Relaxed structures from a DFT study of gaseous ZnCl(NSi2H6); name: chloro(disilylamido)zinc

They can include metastable forms and fragments. An ion may have rearranged or come apart. Learned potentials proposed many of the starting structures.

The neutral form of ZnCl(NSi2H6) (1 Cl, 6 H, 1 N, 2 Si and 1 Zn atoms, singlet), relaxed in ωB97X-D3(BJ):
11
pbc="F F F"
Zn -1.295 1.435 0.575
Cl -2.632 2.917 1.183
Si -0.148 -0.358 -1.59
N -0.13 0.141 0.057
Si 0.937 -0.516 1.236
H -0.457 -1.806 -1.722
H -1.198 0.419 -2.304
H 1.158 -0.113 -2.255
H 0.74 -1.98 1.402
H 0.663 0.151 2.539
H 2.361 -0.291 0.878

The cation of ZnCl(NSi2H6) (1 Cl, 6 H, 1 N, 2 Si and 1 Zn atoms, charge +1, doublet), relaxed in ωB97X-D3(BJ):
11
pbc="F F F"
Zn -1.378 1.496 0.645
Cl -2.696 2.938 1.262
Si -0.248 -0.506 -1.601
N -0.151 0.162 0.072
Si 1.125 -0.448 1.192
H -1.198 -1.624 -1.395
H -0.797 0.568 -2.448
H 1.111 -0.947 -1.961
H 1.398 -1.842 0.798
H 0.6 -0.28 2.559
H 2.234 0.482 0.877

The anion of ZnCl(NSi2H6) (1 Cl, 6 H, 1 N, 2 Si and 1 Zn atoms, charge -1, doublet), relaxed in ωB97X-D3(BJ):
11
pbc="F F F"
Zn -1.152 1.578 1.244
Cl -2.826 2.288 -0.137
Si -0.499 -0.196 -1.259
N -0.058 0.224 0.326
Si 1.25 -0.506 1.101
H -1.862 -0.789 -1.383
H -0.431 0.929 -2.234
H 0.441 -1.244 -1.791
H 1.112 -1.989 1.288
H 1.468 0.056 2.467
H 2.557 -0.351 0.379

The neutral form of Zn(NSi2H6) (6 H, 1 N, 2 Si and 1 Zn atoms, doublet), relaxed in ωB97X-D3(BJ):
10
pbc="F F F"
Zn 0.209 1.41 2.003
Si 0.817 0.877 -0.958
N 0.05 0.331 0.473
Si -0.852 -1.117 0.619
H 1.847 -0.077 -1.451
H 1.492 2.175 -0.669
H -0.147 1.099 -2.07
H -1.353 -1.224 2.019
H -2.028 -1.148 -0.293
H -0.036 -2.327 0.328

The cation of Zn(NSi2H6) (6 H, 1 N, 2 Si and 1 Zn atoms, charge +1, singlet), relaxed in ωB97X-D3(BJ):
10
pbc="F F F"
Zn 0.193 1.33 1.89
Si 0.856 0.908 -1.012
N 0.049 0.304 0.435
Si -0.894 -1.173 0.635
H 1.878 -0.068 -1.441
H 1.49 2.186 -0.592
H -0.148 1.145 -2.068
H -1.325 -1.16 2.059
H -2.064 -1.132 -0.265
H -0.035 -2.341 0.359

The anion of Zn(NSi2H6) (6 H, 1 N, 2 Si and 1 Zn atoms, charge -1, singlet), relaxed in ωB97X-D3(BJ):
10
pbc="F F F"
Zn 1.359 2.013 -1.349
Si -1.401 0.292 -0.518
N 0.244 0.362 -0.243
Si 1.184 -0.614 0.733
H -1.846 1.363 -1.469
H -2.275 0.472 0.698
H -1.908 -0.993 -1.123
H 2.627 -0.204 0.694
H 0.825 -0.612 2.197
H 1.192 -2.079 0.379
